Relaxed structures: P-4m2 CdZnTe2(100) [zincblende (110)] on P4/nmm SrHBr(001)

2 cells of CdZnTe2(100) on 3 of SrHBr(001), with [010] along [100]; the film is strained by −0.9% and −4.9% in the plane and +2.2% along its normal. The learned potential PET-MAD placed the film on the substrate, for up to three pairs of terminations. DFT then relaxed up to 6 Å on each side of the interface, with the rest of the substrate held and the rest of the film rigid, and the same atoms of each slab alone.

The interface (18 Br, 10 Cd, 18 H, 18 Sr, 20 Te and 10 Zn atoms), relaxed in r2SCAN+rVV10:
94
Lattice="4.2132 0 0 0 12.6396 0 0 0 56" pbc="T T F"
Br 2.106 0.003 6.534
Br 2.106 4.216 6.534
Br 2.106 8.429 6.534
Sr 0.001 2.108 7.811
Sr 0.001 6.322 7.811
Sr 0.001 10.535 7.811
H 0.002 0.003 9.148
H 2.102 2.108 9.147
H 0.002 4.216 9.148
H 2.102 6.321 9.147
H 0.002 8.429 9.148
H 2.102 10.534 9.147
Sr 2.1 0.002 10.497
Sr 2.1 4.215 10.497
Sr 2.1 8.429 10.497
Br 0 2.107 11.674
Br 0 6.32 11.674
Br 0 10.533 11.674
Br 2.107 0 13.87
Br 2.107 4.213 13.87
Br 2.107 8.426 13.87
Sr 0 2.107 15.032
Sr 0 6.32 15.032
Sr 0 10.533 15.032
H 0 0 16.394
H 2.107 2.107 16.394
H 0 4.213 16.394
H 2.107 6.32 16.394
H 0 8.426 16.394
H 2.107 10.533 16.394
Sr 2.107 0 17.755
Sr 2.107 4.213 17.755
Sr 2.107 8.426 17.755
Br 0 2.107 18.917
Br 0 6.32 18.917
Br 0 10.533 18.917
Br 2.107 0 21.113
Br 2.107 4.213 21.113
Br 2.107 8.426 21.113
Sr 0.001 2.143 22.255
Sr 0.001 6.319 22.329
Sr 0.001 10.493 22.256
H 0.002 0.006 23.45
H 2.108 10.469 23.539
H 2.108 2.17 23.574
H 0.002 4.243 23.719
H 2.108 6.313 23.734
H 0.001 8.383 23.686
Sr 2.109 12.616 24.73
Sr 2.109 4.181 25.105
Sr 2.109 8.48 25.077
Br 0.003 1.91 26.018
Br 0.003 10.694 25.98
Br 0.003 6.315 26.411
Te 2.111 9.2 28.718
Te 2.112 3.346 28.82
Cd 0.006 1.666 29.25
Cd 0.005 7.532 29.204
Zn 2.115 10.558 30.943
Te 0.008 12.142 30.946
Zn 2.115 4.292 31.245
Te 0.008 5.811 31.31
Cd 0.012 1.028 33.31
Te 2.12 9.35 33.329
Te 2.119 2.844 33.428
Cd 0.014 7.558 33.462
Zn 2.122 4.309 35.645
Te 0.015 5.834 35.645
Zn 2.122 10.628 35.645
Te 0.015 12.154 35.645
Cd 0.013 1.137 37.909
Te 2.12 2.939 37.911
Cd 0.013 7.457 37.909
Te 2.12 9.259 37.911
Zn 2.122 4.309 40.175
Te 0.015 5.834 40.175
Zn 2.122 10.628 40.175
Te 0.015 12.154 40.175
Cd 0.013 1.137 42.438
Te 2.12 2.939 42.44
Cd 0.013 7.457 42.438
Te 2.12 9.259 42.44
Zn 2.122 4.309 44.704
Te 0.015 5.834 44.704
Zn 2.122 10.628 44.704
Te 0.015 12.154 44.704
Te 2.119 2.848 46.877
Te 2.119 9.168 46.877
Cd 0.014 1.009 47.107
Cd 0.014 7.329 47.107
Zn 2.11 4.71 48.649
Zn 2.11 11.03 48.649
Te 0.005 5.894 49.513
Te 0.005 12.213 49.513

The strained slab of P-4m2 CdZnTe2(100) [zincblende (110)] alone (10 Cd, 20 Te and 10 Zn atoms), relaxed in r2SCAN+rVV10:
40
Lattice="4.2132 0 0 0 12.6396 0 0 0 34.56" pbc="T T F"
Te 2.12 3.156 6.861
Te 2.12 9.476 6.86
Cd 0.012 1.613 7.645
Cd 0.012 7.933 7.645
Zn 2.126 4.257 9.221
Zn 2.126 10.577 9.221
Te 0.018 5.81 9.354
Te 0.018 12.129 9.354
Te 2.131 2.938 11.546
Te 2.131 9.258 11.546
Cd 0.026 1.129 11.611
Cd 0.026 7.449 11.611
Zn 2.134 4.274 13.832
Te 0.026 5.8 13.832
Zn 2.134 10.594 13.832
Te 0.026 12.12 13.832
Cd 0.025 1.102 16.096
Te 2.131 2.904 16.097
Cd 0.025 7.422 16.096
Te 2.131 9.224 16.097
Zn 2.134 4.274 18.361
Te 0.026 5.8 18.361
Zn 2.134 10.594 18.361
Te 0.026 12.12 18.361
Cd 0.025 1.102 20.625
Te 2.131 2.904 20.626
Cd 0.025 7.422 20.625
Te 2.131 9.224 20.626
Zn 2.134 4.274 22.89
Te 0.026 5.8 22.89
Zn 2.134 10.594 22.89
Te 0.026 12.12 22.89
Te 2.13 2.813 25.064
Te 2.13 9.133 25.064
Cd 0.025 0.975 25.294
Cd 0.025 7.294 25.294
Zn 2.122 4.676 26.835
Zn 2.122 10.995 26.835
Te 0.017 5.859 27.7
Te 0.017 12.179 27.7

The interface (18 Br, 10 Cd, 18 H, 18 Sr, 20 Te and 10 Zn atoms), relaxed in r2SCAN+rVV10:
94
Lattice="4.2132 0 0 0 12.6396 0 0 0 56" pbc="T T F"
Br 2.106 0.003 6.509
Br 2.106 4.216 6.509
Br 2.106 8.429 6.509
Sr 0.001 2.108 7.785
Sr 0.001 6.322 7.785
Sr 0.001 10.535 7.785
H 0.002 0.003 9.122
H 2.102 2.108 9.121
H 0.002 4.216 9.122
H 2.102 6.321 9.121
H 0.002 8.429 9.122
H 2.102 10.534 9.121
Sr 2.1 0.002 10.472
Sr 2.1 4.215 10.472
Sr 2.1 8.429 10.472
Br 0 2.107 11.648
Br 0 6.32 11.648
Br 0 10.533 11.648
Br 2.107 0 13.845
Br 2.107 4.213 13.845
Br 2.107 8.426 13.845
Sr 0 2.107 15.007
Sr 0 6.32 15.007
Sr 0 10.533 15.007
H 0 0 16.368
H 2.107 2.107 16.368
H 0 4.213 16.368
H 2.107 6.32 16.368
H 0 8.426 16.368
H 2.107 10.533 16.368
Sr 2.107 0 17.729
Sr 2.107 4.213 17.729
Sr 2.107 8.426 17.729
Br 0 2.107 18.892
Br 0 6.32 18.892
Br 0 10.533 18.892
Br 2.107 0 21.088
Br 2.107 4.213 21.088
Br 2.107 8.426 21.088
Sr 4.212 2.08 22.22
Sr 4.212 6.356 22.226
Sr 4.212 10.535 22.271
H 2.105 2.063 23.529
H 4.212 4.227 23.462
H 2.105 6.383 23.563
H 4.212 12.609 23.634
H 4.212 8.462 23.675
H 2.105 10.532 23.672
Sr 2.105 4.208 24.739
Sr 2.105 0.03 24.996
Sr 2.105 8.433 25.04
Br 4.211 2.242 25.989
Br 4.211 6.169 26.042
Br 4.211 10.577 26.372
Te 2.101 0.822 28.758
Te 2.1 7.58 28.798
Zn 4.207 6.293 29.485
Zn 4.207 12.272 29.568
Cd 2.098 2.52 30.976
Te 4.205 4.364 31.223
Cd 2.099 8.857 31.241
Te 4.205 10.631 31.52
Te 2.096 1.077 33.445
Zn 4.202 5.711 33.522
Te 2.096 7.248 33.526
Zn 4.202 12.189 33.627
Cd 2.095 2.586 35.793
Te 4.201 4.388 35.795
Cd 2.095 8.906 35.793
Te 4.201 10.708 35.795
Te 2.096 0.964 38.059
Zn 4.204 5.758 38.059
Te 2.096 7.284 38.059
Zn 4.204 12.078 38.059
Cd 2.095 2.586 40.322
Te 4.201 4.388 40.324
Cd 2.095 8.906 40.322
Te 4.201 10.708 40.324
Te 2.096 0.964 42.588
Zn 4.204 5.758 42.588
Te 2.096 7.284 42.588
Zn 4.204 12.078 42.588
Cd 2.095 2.586 44.852
Te 4.201 4.388 44.853
Cd 2.095 8.906 44.852
Te 4.201 10.708 44.853
Te 2.088 0.929 47.081
Te 2.088 7.249 47.081
Zn 4.196 5.691 47.183
Zn 4.196 12.011 47.183
Cd 2.081 3.055 48.786
Cd 2.081 9.375 48.786
Te 4.189 4.604 49.553
Te 4.189 10.924 49.553

The strained slab of P-4m2 CdZnTe2(100) [zincblende (110)] alone (10 Cd, 20 Te and 10 Zn atoms), relaxed in r2SCAN+rVV10:
40
Lattice="4.2132 0 0 0 12.6396 0 0 0 34.56" pbc="T T F"
Te 2.067 1.069 6.856
Te 2.067 7.386 6.858
Zn 4.169 6.216 7.748
Zn 4.173 12.537 7.748
Cd 2.079 2.546 9.231
Cd 2.077 8.865 9.231
Te 4.183 4.367 9.533
Te 4.182 10.687 9.533
Te 2.077 1.027 11.632
Te 2.076 7.346 11.632
Zn 4.184 5.81 11.742
Zn 4.185 12.131 11.741
Cd 2.082 2.599 13.943
Te 4.188 4.401 13.945
Cd 2.082 8.918 13.943
Te 4.188 10.72 13.945
Te 2.083 0.976 16.209
Zn 4.19 5.77 16.209
Te 2.083 7.296 16.209
Zn 4.19 12.09 16.209
Cd 2.082 2.599 18.473
Te 4.188 4.401 18.474
Cd 2.082 8.918 18.473
Te 4.188 10.72 18.474
Te 2.083 0.976 20.738
Zn 4.19 5.77 20.738
Te 2.083 7.296 20.738
Zn 4.19 12.09 20.738
Cd 2.082 2.599 23.002
Te 4.188 4.401 23.004
Cd 2.082 8.918 23.002
Te 4.188 10.72 23.004
Te 2.074 0.941 25.232
Te 2.074 7.261 25.232
Zn 4.183 5.704 25.334
Zn 4.183 12.023 25.334
Cd 2.068 3.067 26.937
Cd 2.068 9.387 26.937
Te 4.176 4.616 27.704
Te 4.176 10.936 27.704
